Relaxed surfaces of Co5Ni7 (Cmmm)

Miller indices refer to the conventional cell with roughly a = 5.0 Å, b = 14.9 Å, c = 3.5 Å. A slab's termination, or an adsorbate's site, needn't be the most stable one. Unless it was free, the lattice is the bulk crystal's, which may come from another functional.

A (061) slab (20 Co and 28 Ni atoms, net moment 58.1 μB), relaxed in r2SCAN:
48
Lattice="4.9041 0 0 2.452 12.8653 0 0 0 20.0756" pbc="T T F"
Ni 4.904 2.845 7.031
Ni 1.214 4.966 7.049
Ni 3.69 4.966 7.049
Ni 3.688 9.253 7.033
Ni 6.12 9.253 7.033
Ni 4.904 11.376 7.007
Co 1.228 0.67 7.083
Co 3.676 0.67 7.083
Co 2.452 2.81 7.051
Co 2.452 7.111 7.074
Ni 4.904 7.123 7.056
Co 2.452 11.393 7.08
Ni 1.231 2.086 9.025
Ni 3.673 2.086 9.025
Co 2.452 4.241 9.024
Ni 4.904 4.226 9.017
Ni 1.236 6.373 9.025
Ni 3.668 6.373 9.025
Co 2.452 8.518 8.993
Co 3.678 10.669 9.007
Co 6.13 10.669 9.007
Ni 2.452 12.807 9.05
Co 4.904 12.81 8.995
Ni 4.904 8.535 9.066
Ni 4.904 5.625 11.026
Ni 2.452 9.897 11.009
Co 2.452 1.325 11.051
Ni 4.904 1.34 11.058
Ni 1.231 3.48 11.05
Ni 3.673 3.48 11.05
Co 2.452 5.622 11.081
Co 3.678 7.763 11.068
Co 6.13 7.763 11.068
Co 4.904 9.914 11.083
Ni 3.688 12.059 11.051
Ni 6.12 12.059 11.051
Ni 1.214 0.6 13.027
Ni 3.69 0.6 13.027
Ni 4.904 2.722 13.045
Co 2.452 2.757 13.025
Co 1.228 4.897 12.993
Co 3.676 4.897 12.993
Co 4.904 7.039 12.996
Ni 3.668 9.179 13.043
Ni 6.14 9.179 13.043
Ni 2.452 11.309 13.02
Co 4.904 11.321 13.002
Ni 2.452 7.056 13.069

A (061) slab with O added as an adsorbate (20 Co, 28 Ni and 1 O atoms, net moment 58.8 μB), relaxed in r2SCAN with the first 24 atoms held:
49
Lattice="4.9041 0 0 2.452 12.8653 0 0 0 20.0756" pbc="T T F"
Co 1.228 0.67 5.833
Co 3.676 0.67 5.833
Co 2.452 2.81 5.801
Ni 4.904 2.845 5.781
Ni 1.214 4.966 5.799
Ni 3.69 4.966 5.799
Co 2.452 7.111 5.824
Ni 4.904 7.123 5.806
Ni 3.688 9.253 5.783
Ni 6.12 9.253 5.783
Co 2.452 11.393 5.83
Ni 4.904 11.376 5.757
Co 2.452 8.518 7.743
Co 4.904 12.81 7.745
Ni 1.231 2.086 7.775
Ni 3.673 2.086 7.775
Co 2.452 4.241 7.774
Ni 4.904 4.226 7.767
Ni 1.236 6.373 7.775
Ni 3.668 6.373 7.775
Ni 4.904 8.535 7.816
Co 3.678 10.669 7.757
Co 6.13 10.669 7.757
Ni 2.452 12.807 7.8
Co 2.453 1.326 9.786
Ni 4.905 1.339 9.796
Ni 1.233 3.498 9.805
Ni 3.673 3.497 9.805
Ni 4.905 5.636 9.783
Co 3.691 7.776 9.816
Co 6.117 7.777 9.815
Ni 2.452 9.903 9.754
Co 4.904 9.921 9.82
Ni 3.688 12.06 9.794
Ni 6.121 12.06 9.794
Co 2.452 5.621 9.857
Co 4.904 11.341 11.747
Ni 1.215 0.593 11.769
Ni 3.689 0.594 11.769
Co 2.452 2.727 11.769
Ni 4.905 2.679 11.765
Co 1.261 4.85 11.811
Co 3.641 4.848 11.812
Ni 2.451 7.12 11.772
Co 4.904 7.129 11.818
Ni 3.672 9.222 11.783
Ni 6.135 9.223 11.782
Ni 2.452 11.331 11.762
O 4.902 5.638 12.925

A (061) slab with O added as an adsorbate (20 Co, 28 Ni and 1 O atoms, net moment 58.8 μB), relaxed in r2SCAN with the first 24 atoms held:
49
Lattice="4.9041 0 0 2.452 12.8653 0 0 0 20.0756" pbc="T T F"
Co 1.228 0.67 5.833
Co 3.676 0.67 5.833
Co 2.452 2.81 5.801
Ni 4.904 2.845 5.781
Ni 1.214 4.966 5.799
Ni 3.69 4.966 5.799
Co 2.452 7.111 5.824
Ni 4.904 7.123 5.806
Ni 3.688 9.253 5.783
Ni 6.12 9.253 5.783
Co 2.452 11.393 5.83
Ni 4.904 11.376 5.757
Co 2.452 8.518 7.743
Co 4.904 12.81 7.745
Ni 1.231 2.086 7.775
Ni 3.673 2.086 7.775
Co 2.452 4.241 7.774
Ni 4.904 4.226 7.767
Ni 1.236 6.373 7.775
Ni 3.668 6.373 7.775
Ni 4.904 8.535 7.816
Co 3.678 10.669 7.757
Co 6.13 10.669 7.757
Ni 2.452 12.807 7.8
Co 2.452 1.342 9.812
Ni 4.904 1.342 9.798
Ni 1.232 3.491 9.811
Ni 3.672 3.491 9.811
Co 2.452 5.625 9.833
Ni 4.904 5.628 9.793
Co 3.678 7.773 9.798
Co 6.13 7.773 9.798
Ni 2.452 9.903 9.756
Co 4.904 9.924 9.822
Ni 3.689 12.06 9.794
Ni 6.119 12.06 9.794
Ni 4.904 2.675 11.749
Co 4.904 7.093 11.732
Co 4.904 11.325 11.746
Ni 1.218 0.579 11.769
Ni 3.686 0.579 11.769
Co 1.176 4.959 11.815
Co 3.728 4.959 11.815
Ni 2.452 7.109 11.784
Ni 3.669 9.204 11.785
Ni 6.139 9.204 11.785
Ni 2.452 11.312 11.764
Co 2.452 2.684 11.852
O 2.452 4.205 12.931

A (061) slab with O added as an adsorbate (20 Co, 28 Ni and 1 O atoms, net moment 58.7 μB), relaxed in r2SCAN with the first 24 atoms held:
49
Lattice="4.9041 0 0 2.452 12.8653 0 0 0 20.0756" pbc="T T F"
Co 1.228 0.67 5.833
Co 3.676 0.67 5.833
Co 2.452 2.81 5.801
Ni 4.904 2.845 5.781
Ni 1.214 4.966 5.799
Ni 3.69 4.966 5.799
Co 2.452 7.111 5.824
Ni 4.904 7.123 5.806
Ni 3.688 9.253 5.783
Ni 6.12 9.253 5.783
Co 2.452 11.393 5.83
Ni 4.904 11.376 5.757
Co 2.452 8.518 7.743
Co 4.904 12.81 7.745
Ni 1.231 2.086 7.775
Ni 3.673 2.086 7.775
Co 2.452 4.241 7.774
Ni 4.904 4.226 7.767
Ni 1.236 6.373 7.775
Ni 3.668 6.373 7.775
Ni 4.904 8.535 7.816
Co 3.678 10.669 7.757
Co 6.13 10.669 7.757
Ni 2.452 12.807 7.8
Co 2.456 1.354 9.817
Ni 4.904 1.364 9.814
Ni 1.239 3.494 9.791
Ni 3.683 3.486 9.811
Co 2.441 5.626 9.831
Ni 4.914 5.633 9.787
Co 3.673 7.775 9.808
Co 6.127 7.775 9.811
Ni 2.447 9.908 9.753
Co 4.9 9.924 9.826
Ni 3.688 12.07 9.79
Ni 6.12 12.073 9.795
Co 3.663 4.973 11.713
Co 4.891 7.098 11.742
Co 4.908 11.331 11.742
Ni 1.224 0.563 11.759
Ni 3.7 0.598 11.768
Co 2.532 2.733 11.83
Co 1.194 4.975 11.828
Ni 2.435 7.097 11.8
Ni 3.659 9.206 11.788
Ni 6.132 9.206 11.788
Ni 2.451 11.317 11.762
Ni 4.9 2.729 11.881
O 1.29 3.507 12.95
